Relaxed structures from a DFT study of an interstitial O2 molecule in amorphous In-Ga-Zn oxide (In:Ga:Zn = 5:1:6)

They can include metastable forms and reference structures, such as a clean host or a free molecule. Learned potentials proposed many of the starting structures, and made any amorphous part.

A periodic cell (Ga6In30O92Zn36, net moment 2 μB), relaxed in r2SCAN:
164
Lattice="12.7451 0 0 0 12.7451 0 0 0 12.7451" pbc="T T T"
O 6.814 4.525 0.178
Ga 2.975 5.155 0.168
O 9.009 12.532 0.186
O 10.554 6.283 0.29
O 1.178 11.529 0.257
O 3.772 3.516 0.517
O 4.144 6.501 0.535
O 4.81 11.026 0.47
O 9.392 8.932 0.591
O 1.254 1.74 0.831
Zn 8.62 4.009 0.841
Zn 11.343 9.235 0.774
O 1.387 5.683 0.999
Zn 12.483 2.894 1.123
Zn 3.009 11.636 1.073
Zn 12.431 12.53 1.098
Zn 8.985 10.864 1.244
O 11.007 11.096 1.323
In 5.798 3.115 1.446
O 2.608 9.469 1.496
In 9.152 7.02 1.646
O 7.117 7.091 1.732
Zn 3.31 7.622 1.819
In 9.396 1.271 1.853
In 5.678 9.61 1.904
O 11.503 1.248 2.072
O 7.728 2.565 2.148
In 2.667 2.291 2.175
O 9.126 4.977 2.405
O 12.246 8.739 2.482
O 7.669 10.062 2.479
O 12.279 3.886 2.838
O 2.973 12.654 2.783
O 4.636 2.119 2.854
O 2.865 4.261 2.993
O 4.817 8.065 3.11
In 1.33 9.463 3.143
O 0.406 11.443 3.144
In 1.118 5.396 3.19
O 9.078 12.341 3.188
O 5.927 4.619 3.336
O 2.056 7.331 3.344
Zn 6.219 6.635 3.405
In 11.038 11.432 3.431
Zn 10.681 4.907 3.564
O 9.698 7.52 3.594
O 5.301 10.993 3.564
In 4.835 0.294 3.725
O 1.329 1.791 3.93
In 7.933 3.715 3.906
Zn 7.325 11.461 3.859
Ga 1.517 12.669 3.909
O 9.701 2.374 3.955
Ga 11.423 8.092 3.962
Zn 8.459 9.035 4.002
In 11.841 2.12 4.078
O 12.038 6.247 4.08
Ga 4.254 4.352 4.203
O 6.794 0.488 4.569
O 10.389 9.806 4.552
O 7.279 7.505 4.847
O 11.211 0.175 4.917
Zn 9.176 0.759 4.869
In 3.503 7.788 4.86
O 2.465 9.745 4.892
O 9.319 4.867 5.15
Zn 4.341 10.523 5.233
O 4.303 5.902 5.306
O 1.534 4.913 5.413
Zn 8.954 6.71 5.394
O 7.67 10.22 5.483
O 3.882 3.132 5.582
O 12.424 8.401 5.59
O 1.393 12.339 5.692
In 1.761 2.839 5.847
O 4.308 12.474 5.814
O 7.135 3.141 5.855
In 0.14 6.352 6.044
O 12.45 2.569 6.073
Zn 6.624 8.57 6.289
O 4.699 8.932 6.293
Zn 12.325 12.462 6.387
In 6.269 0.653 6.532
O 1.989 7.402 6.534
In 10.783 9.426 6.598
O 8.649 0.294 6.7
Zn 5.521 3.6 6.703
Zn 8.601 4.038 6.751
O 9.878 7.587 6.848
In 1.335 9.422 6.81
Ga 8.197 11.19 6.925
Ga 2.774 12.434 6.894
In 3.049 5.636 7.054
O 12.376 10.613 7.236
O 11.88 5.392 7.527
O 2.273 1.39 7.556
Zn 11.701 3.466 7.588
O 2.677 10.778 7.718
O 6.622 11.652 7.731
O 5.373 1.886 7.867
O 9.749 2.986 7.897
O 9.562 10.546 7.908
O 4.609 4.592 8.053
O 11.855 0.345 8.158
O 1.928 4.197 8.224
In 9.898 0.949 8.274
O 8.307 5.471 8.26
O 6.595 8.437 8.265
Zn 4.564 8.717 8.29
In 10.356 6.33 8.49
In 3.458 2.776 8.702
O 3.546 7.092 8.828
O 4.291 12.407 8.828
Zn 0.731 1.261 8.943
O 0.872 8.971 9.116
Zn 12.305 11.357 9.104
O 12.241 2.816 9.404
In 7.158 6.834 9.382
Zn 8.852 3.905 9.481
Zn 6.089 1.623 9.614
In 6.448 10.89 9.639
Zn 9.597 9.732 9.695
Zn 2.309 10.456 9.668
O 3.743 0.204 9.778
Zn 4.198 5.449 9.792
O 4.616 9.99 9.824
O 10.412 7.923 9.874
O 1.221 12.146 9.862
In 1.962 7.431 10.143
O 7.558 2.785 10.246
In 0.92 4.206 10.189
O 10.233 4.961 10.232
O 9.71 0.903 10.323
O 2.003 2.268 10.412
O 4.747 2.914 10.382
O 0.263 6.248 10.447
Zn 12.105 8.794 10.423
O 11.173 10.652 10.51
O 6.455 0.01 10.631
O 5.844 5.791 10.633
O 8.054 10.212 10.662
O 2.694 5.286 11.046
In 11.066 2.562 11.191
Zn 6.261 3.908 11.171
Zn 9.786 6.535 11.307
O 7.959 7.142 11.318
O 2.603 9.139 11.255
Zn 10.552 12.175 11.582
In 1.37 0.497 11.714
In 8.021 1.2 11.695
Zn 3.584 2.295 11.78
Zn 4.443 9.59 11.769
O 11.99 0.74 11.927
O 12.431 3.907 12.14
Zn 7.885 8.976 12.094
O 12.613 8.398 12.291
Zn 5.303 12.712 12.343
O 3.41 0.465 12.375
In 12.519 6.106 12.509
O 5.966 8.737 12.626
O 6.213 1.623 12.738
O 9.507 2.575 12.669
In 6.171 6.585 12.68
Zn 1.361 9.603 12.696

A periodic cell (Ga6In30O92Zn36, net moment 2 μB), relaxed in HSE06:
164
Lattice="12.7451 0 0 0 12.7451 0 0 0 12.7451" pbc="T T T"
O 6.233 1.634 -0.001
O 6.796 4.519 0.183
Ga 2.976 5.155 0.172
O 9.01 12.551 0.191
O 10.576 6.325 0.282
O 1.18 11.54 0.26
O 3.776 3.521 0.527
O 4.144 6.497 0.537
O 4.814 11.031 0.467
O 9.384 8.933 0.602
O 1.265 1.757 0.836
Zn 8.603 4.003 0.841
Zn 11.337 9.225 0.793
O 1.385 5.676 1.002
Zn 12.489 2.899 1.134
Zn 3.013 11.661 1.071
Zn 12.413 12.524 1.096
Zn 8.985 10.869 1.244
O 10.998 11.093 1.353
In 5.801 3.112 1.456
O 2.604 9.466 1.493
In 9.166 7.016 1.644
O 7.141 7.058 1.708
Zn 3.322 7.627 1.825
In 9.395 1.275 1.865
In 5.67 9.634 1.903
O 11.494 1.255 2.076
In 2.671 2.297 2.176
O 7.735 2.573 2.159
O 9.145 4.978 2.389
O 12.265 8.739 2.491
O 7.655 10.076 2.476
O 4.634 2.088 2.824
O 2.97 12.642 2.804
O 12.292 3.886 2.855
O 2.853 4.251 3.006
O 4.823 8.085 3.109
In 1.339 9.467 3.133
In 1.125 5.4 3.191
O 0.396 11.436 3.154
O 9.07 12.357 3.203
O 5.912 4.622 3.327
O 2.068 7.325 3.346
Zn 6.229 6.646 3.381
In 11.03 11.438 3.442
Zn 10.695 4.91 3.563
O 9.717 7.535 3.577
O 5.295 11.01 3.558
In 4.821 0.297 3.741
O 1.326 1.789 3.921
In 7.947 3.737 3.899
Zn 7.319 11.471 3.867
Ga 1.501 12.671 3.899
O 9.706 2.38 3.959
Ga 11.438 8.093 3.962
Zn 8.461 9.043 3.992
In 11.838 2.123 4.079
O 12.058 6.253 4.078
Ga 4.249 4.37 4.203
O 6.757 0.482 4.614
O 10.401 9.811 4.556
O 7.297 7.508 4.824
O 11.214 0.183 4.907
Zn 9.18 0.773 4.886
In 3.496 7.781 4.863
O 2.449 9.73 4.889
O 9.341 4.881 5.128
Zn 4.325 10.507 5.21
O 4.282 5.904 5.314
O 1.538 4.913 5.428
Zn 8.973 6.721 5.378
O 7.67 10.23 5.482
O 3.872 3.127 5.559
O 12.424 8.391 5.595
O 1.378 12.352 5.682
In 1.763 2.838 5.817
O 7.142 3.226 5.823
O 4.283 12.451 5.825
In 0.143 6.35 6.04
O 12.464 2.588 6.06
Zn 6.615 8.551 6.268
O 4.691 8.926 6.281
Zn 12.313 12.452 6.381
O 1.982 7.399 6.538
In 6.214 0.567 6.561
In 10.79 9.412 6.59
O 8.665 0.282 6.719
Zn 5.512 3.576 6.682
Zn 8.614 4.061 6.735
O 9.898 7.58 6.842
In 1.329 9.414 6.803
Ga 8.216 11.184 6.922
Ga 2.739 12.428 6.887
In 3.035 5.63 7.058
O 12.372 10.603 7.226
O 11.881 5.41 7.52
O 2.281 1.392 7.557
Zn 11.72 3.48 7.591
O 2.638 10.785 7.726
O 6.649 11.625 7.757
O 5.387 1.87 7.854
O 9.758 2.996 7.882
O 9.562 10.505 7.892
O 4.589 4.572 8.041
O 11.839 0.358 8.142
O 6.597 8.347 8.23
In 9.899 0.978 8.273
O 1.929 4.21 8.255
O 8.32 5.474 8.258
Zn 4.6 8.695 8.302
In 10.358 6.332 8.486
In 3.448 2.784 8.697
O 3.529 7.086 8.83
O 4.291 12.404 8.823
Zn 0.726 1.265 8.951
O 0.849 8.959 9.116
Zn 12.274 11.376 9.087
O 12.242 2.825 9.421
In 7.157 6.797 9.386
Zn 8.864 3.907 9.466
Zn 6.106 1.645 9.61
Zn 9.596 9.72 9.687
Zn 2.221 10.455 9.661
In 6.483 10.912 9.677
O 3.761 0.085 9.807
Zn 4.187 5.448 9.785
O 4.698 9.964 9.828
O 10.415 7.917 9.864
O 1.185 12.164 9.875
In 1.956 7.442 10.13
In 0.928 4.203 10.207
O 10.232 4.978 10.219
O 9.711 0.93 10.316
O 7.565 2.8 10.256
O 2.001 2.258 10.411
O 4.736 2.893 10.368
Zn 12.09 8.8 10.439
O 0.295 6.245 10.475
O 11.16 10.662 10.498
O 6.469 0.029 10.634
O 5.835 5.78 10.632
O 8.066 10.194 10.676
O 2.699 5.26 11.057
In 11.082 2.555 11.208
Zn 6.244 3.898 11.178
O 2.603 9.155 11.221
Zn 9.789 6.54 11.301
O 7.947 7.123 11.309
Zn 10.543 12.191 11.568
In 1.371 0.501 11.729
In 8.031 1.222 11.703
Zn 3.568 2.31 11.783
Zn 4.455 9.593 11.755
O 11.993 0.741 11.935
O 12.426 3.911 12.143
Zn 7.874 8.948 12.101
O 12.617 8.414 12.298
O 3.407 0.478 12.382
Zn 5.303 12.735 12.357
In 12.53 6.111 12.514
O 9.515 2.578 12.67
In 6.163 6.576 12.68
O 5.956 8.726 12.653
Zn 1.376 9.611 12.687

A periodic cell (Ga6In30O92Zn36, charge -1, net moment 1 μB), relaxed in r2SCAN:
164
Lattice="12.7451 0 0 0 12.7451 0 0 0 12.7451" pbc="T T T"
O 6.798 4.526 0.161
Ga 2.972 5.176 0.184
O 9.004 12.57 0.205
O 10.569 6.31 0.282
O 1.163 11.568 0.272
O 3.748 3.533 0.541
O 4.147 6.519 0.545
O 4.782 11.055 0.472
O 9.4 8.964 0.613
Zn 8.594 4.035 0.841
Zn 11.35 9.284 0.785
O 1.197 1.737 0.876
O 1.391 5.721 1.019
Zn 12.463 2.938 1.136
Zn 2.992 11.688 1.1
Zn 12.428 12.608 1.099
Zn 8.988 10.897 1.256
In 5.775 3.128 1.448
O 11.019 11.14 1.353
O 2.604 9.491 1.498
In 9.178 7.036 1.644
O 7.152 7.043 1.718
Zn 3.312 7.648 1.821
In 9.373 1.293 1.872
In 5.649 9.673 1.932
O 11.471 1.277 2.102
In 2.644 2.263 2.193
O 7.716 2.594 2.151
O 9.155 4.984 2.401
O 12.263 8.754 2.473
O 7.657 10.096 2.485
O 4.621 2.118 2.856
O 12.284 3.903 2.862
O 2.965 12.649 2.851
O 2.837 4.242 3.013
O 4.823 8.087 3.107
In 1.125 5.416 3.208
In 1.336 9.487 3.153
O 9.066 12.363 3.215
O 5.9 4.635 3.299
O 2.064 7.35 3.348
O 0.417 11.449 3.252
Zn 6.213 6.644 3.37
In 11.043 11.479 3.455
Zn 10.704 4.934 3.579
O 9.725 7.546 3.583
O 5.294 11.023 3.613
In 4.825 0.326 3.786
In 7.949 3.767 3.892
Zn 7.318 11.484 3.887
O 1.314 1.767 3.974
O 9.678 2.382 3.981
Ga 11.442 8.125 3.962
Zn 8.476 9.062 3.98
Ga 1.551 12.646 4.041
In 11.824 2.132 4.098
O 12.058 6.28 4.089
Ga 4.248 4.36 4.199
O 10.392 9.83 4.549
O 6.786 0.51 4.621
O 7.309 7.504 4.785
Zn 9.139 0.779 4.905
In 3.506 7.805 4.863
O 2.47 9.761 4.9
O 11.202 0.199 4.96
O 9.377 4.903 5.143
O 4.297 5.913 5.299
Zn 4.303 10.561 5.294
O 1.532 4.936 5.438
Zn 8.982 6.74 5.38
O 7.675 10.228 5.488
O 3.884 3.143 5.574
O 12.438 8.439 5.586
In 1.757 2.853 5.844
O 7.149 3.279 5.809
O 1.477 12.34 5.835
O 4.303 12.49 5.89
O 12.434 2.622 6.071
In 0.14 6.387 6.063
Zn 6.632 8.541 6.223
O 4.715 8.93 6.272
Zn 12.369 12.496 6.402
O 1.988 7.429 6.541
In 6.23 0.591 6.591
In 10.79 9.45 6.597
O 8.605 0.274 6.733
Zn 5.534 3.636 6.686
Zn 8.62 4.088 6.739
O 9.922 7.591 6.837
In 1.346 9.464 6.829
Ga 8.169 11.159 6.967
In 3.046 5.652 7.061
Ga 2.859 12.467 7.138
O 12.369 10.641 7.244
O 2.217 1.487 7.55
Zn 11.692 3.489 7.597
O 11.894 5.418 7.553
O 5.437 1.966 7.828
O 2.751 10.711 7.757
O 6.588 11.604 7.781
O 9.74 3.008 7.888
O 9.551 10.523 7.927
O 11.803 0.387 8.14
O 4.609 4.605 8.053
O 6.652 8.333 8.149
In 9.854 0.975 8.28
O 1.944 4.244 8.271
O 8.328 5.48 8.27
Zn 4.622 8.675 8.256
In 10.353 6.338 8.502
In 3.461 2.77 8.7
O 3.534 7.087 8.818
Zn 0.69 1.305 8.941
O 4.007 0.086 8.982
O 0.839 9.013 9.125
Zn 12.238 11.398 9.1
O 12.239 2.864 9.415
In 7.144 6.831 9.387
Zn 8.812 3.898 9.475
Zn 5.977 1.544 9.613
Zn 9.582 9.725 9.721
Zn 2.297 10.581 9.693
In 6.433 10.925 9.721
Zn 4.18 5.455 9.793
O 1.114 12.238 9.837
O 10.406 7.919 9.893
O 4.88 9.662 9.901
O 3.847 12.009 10.015
In 1.967 7.503 10.118
O 7.515 2.761 10.21
In 0.937 4.242 10.202
O 9.705 0.941 10.332
O 10.211 4.929 10.256
O 1.999 2.288 10.436
O 4.728 2.91 10.385
Zn 12.095 8.822 10.431
O 0.283 6.294 10.457
O 11.148 10.675 10.529
O 5.834 5.79 10.635
O 6.489 0.027 10.671
O 8.075 10.243 10.711
O 2.698 5.304 11.071
In 11.051 2.629 11.193
Zn 6.252 3.895 11.152
O 2.603 9.22 11.235
Zn 9.769 6.521 11.311
O 7.949 7.16 11.323
Zn 10.544 12.223 11.582
In 1.36 0.532 11.706
In 8.009 1.24 11.702
Zn 3.559 2.333 11.786
Zn 4.451 9.572 11.805
O 11.972 0.793 11.944
Zn 7.874 8.994 12.125
O 12.436 3.951 12.156
Zn 5.24 0.001 12.304
O 12.614 8.441 12.3
O 3.369 0.539 12.47
In 12.539 6.157 12.513
O 6.191 1.642 12.742
O 9.496 2.61 12.672
In 6.171 6.593 12.677
O 5.976 8.751 12.708
Zn 1.366 9.649 12.693

A periodic cell (Ga6In30O92Zn36, charge -1, net moment 1 μB), relaxed in HSE06:
164
Lattice="12.7451 0 0 0 12.7451 0 0 0 12.7451" pbc="T T T"
O 6.214 1.644 0.008
O 6.781 4.518 0.171
Ga 2.974 5.166 0.197
O 9.009 12.584 0.207
O 10.59 6.355 0.278
O 1.166 11.578 0.277
O 4.788 11.054 0.47
O 3.757 3.528 0.557
O 4.146 6.509 0.552
O 9.388 8.966 0.62
Zn 8.58 4.025 0.842
Zn 11.34 9.27 0.806
O 1.222 1.756 0.875
O 1.387 5.709 1.024
Zn 12.478 2.94 1.145
Zn 2.999 11.708 1.097
Zn 12.409 12.6 1.095
Zn 8.991 10.903 1.26
O 11.013 11.135 1.382
In 5.781 3.118 1.459
O 2.599 9.486 1.499
In 9.186 7.033 1.643
O 7.17 7.016 1.698
Zn 3.323 7.65 1.829
In 9.377 1.294 1.881
In 5.647 9.688 1.932
O 11.469 1.285 2.101
In 2.652 2.27 2.201
O 7.726 2.598 2.162
O 9.17 4.986 2.386
O 12.278 8.754 2.488
O 7.646 10.108 2.485
O 4.623 2.088 2.835
O 12.297 3.901 2.875
O 2.966 12.644 2.865
O 2.83 4.237 3.026
O 4.827 8.102 3.108
In 1.343 9.488 3.145
In 1.131 5.417 3.212
O 9.065 12.374 3.225
O 5.889 4.638 3.297
O 0.412 11.44 3.262
Zn 6.222 6.654 3.353
O 2.074 7.341 3.354
In 11.041 11.478 3.467
Zn 10.715 4.934 3.574
O 9.74 7.556 3.569
O 5.288 11.035 3.605
In 4.818 0.325 3.8
In 7.963 3.78 3.887
Zn 7.312 11.489 3.896
O 1.312 1.768 3.964
O 9.685 2.386 3.983
Ga 11.454 8.12 3.965
Zn 8.477 9.068 3.975
Ga 1.539 12.651 4.027
In 11.824 2.134 4.097
O 12.076 6.279 4.089
Ga 4.244 4.377 4.202
O 10.401 9.831 4.553
O 6.759 0.5 4.661
O 7.322 7.512 4.771
O 11.212 0.205 4.946
Zn 9.147 0.786 4.913
In 3.497 7.798 4.869
O 2.452 9.743 4.898
O 9.388 4.911 5.127
O 4.274 5.916 5.311
Zn 4.287 10.547 5.273
Zn 8.993 6.746 5.367
O 1.535 4.93 5.455
O 7.677 10.235 5.492
O 3.876 3.14 5.555
O 12.431 8.42 5.596
In 1.758 2.845 5.823
O 7.149 3.348 5.785
O 1.47 12.369 5.821
O 4.287 12.473 5.891
O 12.444 2.638 6.059
In 0.143 6.378 6.061
Zn 6.622 8.534 6.212
O 4.705 8.926 6.265
Zn 12.364 12.489 6.396
In 6.192 0.531 6.616
O 1.979 7.422 6.55
In 10.792 9.434 6.59
O 8.632 0.269 6.748
Zn 5.521 3.615 6.673
Zn 8.628 4.101 6.728
O 9.922 7.589 6.837
In 1.336 9.452 6.824
Ga 8.192 11.164 6.961
In 3.031 5.642 7.069
Ga 2.836 12.47 7.124
O 12.364 10.631 7.224
O 2.223 1.501 7.545
O 11.884 5.437 7.545
Zn 11.708 3.505 7.6
O 2.705 10.722 7.745
O 5.461 1.955 7.817
O 6.619 11.589 7.797
O 9.747 3.014 7.878
O 9.554 10.491 7.909
O 4.586 4.587 8.048
O 11.803 0.392 8.133
O 6.633 8.246 8.127
In 9.87 0.997 8.278
O 1.944 4.258 8.306
O 8.334 5.48 8.272
Zn 4.646 8.643 8.268
In 10.346 6.344 8.497
In 3.451 2.777 8.703
O 3.512 7.079 8.829
O 4.002 0.071 8.943
Zn 0.691 1.312 8.952
O 0.817 9.019 9.125
Zn 12.24 11.399 9.082
O 12.236 2.874 9.432
In 7.14 6.795 9.394
Zn 8.828 3.898 9.468
Zn 5.999 1.573 9.613
Zn 9.576 9.726 9.712
Zn 2.278 10.591 9.681
In 6.441 10.944 9.74
Zn 4.16 5.451 9.797
O 10.407 7.92 9.882
O 4.916 9.661 9.899
O 1.102 12.243 9.852
O 3.842 12.025 9.964
In 1.95 7.528 10.098
O 7.523 2.778 10.229
In 0.943 4.237 10.225
O 10.209 4.955 10.243
O 9.707 0.965 10.323
O 1.986 2.277 10.44
O 4.715 2.893 10.378
Zn 12.078 8.836 10.447
O 0.321 6.295 10.488
O 11.137 10.689 10.509
O 5.821 5.782 10.638
O 6.496 0.041 10.67
O 8.065 10.224 10.707
O 2.703 5.247 11.093
In 11.066 2.619 11.21
Zn 6.232 3.888 11.164
O 2.604 9.224 11.214
Zn 9.776 6.535 11.307
O 7.938 7.14 11.316
Zn 10.537 12.239 11.56
In 1.362 0.529 11.716
In 8.017 1.253 11.708
Zn 3.537 2.345 11.791
Zn 4.461 9.568 11.792
O 11.977 0.792 11.949
Zn 7.862 8.97 12.122
O 12.427 3.955 12.16
Zn 5.246 0.015 12.312
O 12.616 8.458 12.307
O 3.371 0.536 12.453
In 12.55 6.162 12.521
O 9.502 2.61 12.67
In 6.162 6.582 12.681
O 5.965 8.736 12.728
Zn 1.379 9.655 12.685

A periodic cell (Ga6In30O92Zn36, charge -2), relaxed in r2SCAN:
164
Lattice="12.7451 0 0 0 12.7451 0 0 0 12.7451" pbc="T T T"
O 9.56 2.633 0.029
O 9.001 12.561 0.165
O 6.791 4.529 0.259
Ga 2.945 5.184 0.299
O 10.531 6.337 0.257
O 1.191 11.574 0.261
O 9.332 8.935 0.486
O 4.75 11.046 0.478
O 3.792 3.552 0.625
O 4.133 6.503 0.678
Zn 11.301 9.242 0.776
Zn 8.603 4.033 0.892
O 1.138 1.754 0.968
O 1.336 5.734 1.098
Zn 8.95 10.842 1.135
Zn 12.428 2.957 1.214
Zn 2.963 11.604 1.163
Zn 12.461 12.604 1.151
O 10.982 11.111 1.306
In 5.798 3.057 1.436
O 2.52 9.481 1.505
In 9.122 7.043 1.627
O 7.083 7.115 1.719
In 9.361 1.269 1.857
Zn 3.254 7.672 1.868
In 5.667 9.599 1.896
O 11.448 1.252 2.158
In 2.669 2.246 2.17
O 7.691 2.55 2.179
O 9.094 5.008 2.449
O 7.661 10.075 2.438
O 12.199 8.732 2.502
O 4.632 2.079 2.846
O 12.227 3.916 2.931
O 2.908 12.621 2.857
O 2.801 4.22 3.092
O 4.783 8.094 3.13
O 0.351 11.477 3.127
In 1.268 9.493 3.179
O 9.036 12.356 3.201
In 1.086 5.415 3.271
O 5.906 4.605 3.375
Zn 6.163 6.628 3.378
O 2 7.363 3.401
In 10.982 11.45 3.417
Zn 10.631 4.946 3.638
O 9.695 7.518 3.584
O 5.263 10.964 3.576
In 4.789 0.258 3.728
Zn 7.295 11.459 3.838
O 1.318 1.8 3.991
O 9.649 2.386 4.012
In 7.88 3.691 3.951
Ga 11.409 8.098 4.017
Zn 8.441 9.02 3.968
Ga 1.444 12.676 3.968
In 11.797 2.133 4.138
Ga 4.237 4.387 4.246
O 12.021 6.253 4.191
O 6.726 0.475 4.536
O 10.383 9.812 4.56
O 7.26 7.47 4.798
O 11.162 0.182 4.924
Zn 9.149 0.75 4.9
In 3.449 7.864 4.889
O 2.408 9.802 4.928
O 9.249 4.852 5.192
O 4.292 5.983 5.258
Zn 4.333 10.579 5.315
Zn 8.915 6.705 5.411
O 7.635 10.16 5.409
O 1.565 4.947 5.574
O 12.417 8.431 5.642
O 3.903 3.245 5.692
O 1.251 12.318 5.733
O 4.198 12.556 5.797
In 1.775 2.871 5.851
O 7.084 3.042 5.912
O 12.445 2.603 6.111
In 0.161 6.392 6.161
Zn 6.569 8.494 6.245
O 4.664 8.96 6.304
In 6.251 0.745 6.511
Zn 12.182 12.531 6.472
O 2.016 7.435 6.612
In 10.729 9.463 6.628
O 8.52 0.24 6.665
Zn 8.581 3.95 6.785
O 9.898 7.583 6.815
Zn 5.524 3.693 6.859
In 1.284 9.462 6.909
Ga 8.03 11.148 6.876
Ga 2.674 12.459 6.874
In 3.264 5.732 7.127
O 12.297 10.669 7.256
O 2.093 1.387 7.542
O 6.347 11.549 7.493
Zn 11.594 3.424 7.623
O 11.844 5.376 7.58
O 2.668 10.848 7.741
O 5.298 1.945 7.875
O 9.697 2.863 7.942
O 9.395 10.524 7.894
O 5.223 5.178 8.006
O 11.59 0.338 8.222
O 8.36 5.405 8.231
O 6.575 8.249 8.17
Zn 4.644 8.739 8.337
In 9.537 0.803 8.48
O 2.529 4.243 8.521
In 10.312 6.382 8.513
In 3.407 2.24 8.926
O 3.565 7.135 8.915
Zn 0.485 1.218 8.956
O 0.614 8.894 8.992
In 6.749 6.453 9.114
Zn 12.3 11.331 9.138
O 12.365 2.928 9.407
Zn 8.951 3.914 9.496
O 7.656 0.32 9.58
Zn 6.226 1.724 9.562
In 6.427 11.269 9.562
Zn 9.445 9.797 9.726
Zn 2.809 11.013 9.703
O 3.768 0.123 9.786
Zn 4.032 5.164 9.793
O 4.716 10.085 9.779
O 10.291 7.976 9.894
O 1.139 12.268 9.863
In 1.924 7.647 10.041
In 1.039 4.263 10.244
O 7.582 2.961 10.338
O 10.295 4.995 10.273
O 5.133 0.113 10.358
O 4.745 3.025 10.368
Zn 11.988 8.815 10.415
O 9.977 1.143 10.48
O 0.349 6.307 10.461
O 11.07 10.7 10.515
O 2 2.299 10.594
O 5.61 5.767 10.735
O 7.88 10.322 10.67
O 2.591 9.361 11.144
Zn 6.245 3.976 11.236
O 2.668 5.225 11.227
O 7.801 7.06 11.206
In 11.165 2.682 11.258
Zn 9.637 6.544 11.302
In 8.161 1.279 11.609
Zn 10.648 12.255 11.634
Zn 4.474 9.64 11.698
In 1.422 0.562 11.772
Zn 3.627 2.41 11.826
Zn 7.795 8.904 11.924
O 12.06 0.801 12.038
O 12.476 3.984 12.223
O 12.593 8.459 12.274
Zn 5.154 0.035 12.451
In 12.523 6.176 12.501
O 6.306 1.543 12.622
O 5.902 8.75 12.633
Zn 1.355 9.669 12.626
O 3.361 0.7 12.728
In 6.115 6.599 12.662

A periodic cell (Ga6In30O92Zn36, charge -2), relaxed in HSE06:
164
Lattice="12.7451 0 0 0 12.7451 0 0 0 12.7451" pbc="T T T"
O 9.557 2.662 0.01
In 6.11 6.577 0.041
O 9.049 12.596 0.155
O 6.668 4.477 0.26
O 1.218 11.597 0.285
Ga 2.983 5.129 0.363
O 10.709 6.461 0.357
O 4.749 11.001 0.483
O 9.365 9.061 0.565
O 3.796 3.489 0.684
O 4.121 6.497 0.689
Zn 8.523 4.032 0.84
Zn 11.311 9.237 0.805
O 1.167 1.77 0.97
O 1.385 5.72 1.124
Zn 12.455 2.974 1.214
Zn 8.985 10.917 1.192
Zn 2.987 11.595 1.188
Zn 12.464 12.623 1.161
O 11.032 11.153 1.339
In 5.789 2.912 1.37
In 9.01 7.074 1.486
O 2.496 9.464 1.509
In 9.379 1.302 1.853
O 6.971 7.267 1.875
Zn 3.229 7.659 1.9
In 5.697 9.515 1.905
O 11.453 1.303 2.148
In 2.671 2.242 2.205
O 7.681 2.551 2.158
O 9.024 5.05 2.357
O 7.636 10.115 2.441
O 12.222 8.738 2.502
O 4.641 2.047 2.852
O 12.21 3.94 2.924
O 2.905 12.631 2.881
O 2.768 4.218 3.113
O 4.706 8.121 3.19
In 1.258 9.5 3.174
O 0.348 11.477 3.167
O 9.035 12.376 3.171
In 1.061 5.416 3.277
O 5.884 4.639 3.442
O 1.968 7.349 3.43
In 10.981 11.466 3.433
Zn 10.589 5.017 3.515
Zn 6.113 6.647 3.488
O 9.68 7.509 3.499
O 5.241 10.965 3.558
In 4.785 0.247 3.752
Zn 7.28 11.462 3.833
In 7.853 3.736 3.899
Zn 8.421 8.994 3.91
O 1.291 1.813 3.982
O 9.621 2.398 3.983
Ga 11.38 8.091 3.97
Ga 1.429 12.695 3.972
In 11.757 2.168 4.13
Ga 4.21 4.399 4.249
O 12.007 6.258 4.178
O 10.374 9.806 4.528
O 6.711 0.452 4.583
O 7.264 7.494 4.847
O 11.139 0.209 4.913
Zn 9.104 0.772 4.884
In 3.389 7.848 4.926
O 2.356 9.792 4.936
O 9.254 4.871 5.109
Zn 4.265 10.558 5.245
O 4.22 5.977 5.293
Zn 8.938 6.719 5.37
O 7.662 10.186 5.395
O 1.53 4.935 5.639
O 12.393 8.425 5.615
O 3.854 3.216 5.657
O 1.256 12.376 5.742
In 1.744 2.848 5.84
O 7.114 3.072 5.848
O 4.196 12.528 5.818
O 12.426 2.607 6.1
In 0.113 6.402 6.147
Zn 6.542 8.615 6.196
O 4.619 8.976 6.295
In 6.216 0.632 6.55
Zn 12.173 12.57 6.458
In 10.729 9.458 6.582
O 8.53 0.238 6.683
Zn 5.503 3.589 6.747
Zn 8.649 3.909 6.686
O 1.965 7.437 6.654
O 9.898 7.589 6.808
In 1.242 9.476 6.883
Ga 8.076 11.148 6.87
Ga 2.668 12.465 6.892
In 3.159 5.681 7.125
O 12.277 10.685 7.205
O 6.396 11.488 7.525
O 2.123 1.405 7.554
Zn 11.626 3.449 7.643
O 11.807 5.409 7.575
O 2.619 10.848 7.74
O 5.334 1.91 7.869
O 9.716 2.857 7.911
O 5.119 5.059 7.922
O 9.414 10.482 7.875
O 8.352 5.367 8.146
O 6.553 8.215 8.107
O 11.606 0.353 8.225
Zn 4.645 8.758 8.325
In 9.56 0.818 8.479
In 10.265 6.398 8.497
O 2.522 4.244 8.566
In 6.592 6.305 8.697
In 3.438 2.278 8.921
O 3.564 7.108 8.924
Zn 0.512 1.229 8.99
O 0.531 8.911 8.968
Zn 12.31 11.334 9.105
O 12.386 2.951 9.427
Zn 8.949 3.899 9.442
O 7.689 0.287 9.609
Zn 6.241 1.706 9.584
In 6.454 11.246 9.586
O 3.82 0.131 9.736
Zn 9.442 9.787 9.712
Zn 2.821 11.045 9.694
O 4.728 10.089 9.765
Zn 4.071 5.252 9.862
O 10.246 7.935 9.937
O 1.137 12.262 9.881
In 1.906 7.741 9.959
O 10.268 5.009 10.22
O 5.139 0.093 10.321
O 7.6 2.954 10.334
In 1.088 4.241 10.289
O 4.783 3.032 10.369
Zn 11.938 8.842 10.442
O 9.996 1.181 10.466
O 0.511 6.301 10.526
O 11.052 10.719 10.479
O 2.01 2.254 10.566
O 5.832 5.888 10.608
O 7.837 10.169 10.641
O 2.591 9.39 11.105
Zn 6.29 4.063 11.158
In 11.197 2.678 11.272
O 2.779 5.022 11.297
Zn 9.79 6.474 11.374
In 8.194 1.288 11.605
Zn 10.669 12.271 11.624
Zn 4.482 9.621 11.685
In 1.44 0.555 11.787
Zn 3.61 2.445 11.812
O 12.083 0.812 12.031
Zn 7.83 8.875 12.024
O 8.098 6.915 12.117
O 12.491 4.003 12.211
O 12.62 8.511 12.255
Zn 5.141 12.724 12.417
In 12.626 6.224 12.533
O 6.345 1.443 12.616
O 5.889 8.713 12.617
Zn 1.376 9.702 12.611
O 3.381 0.698 12.687
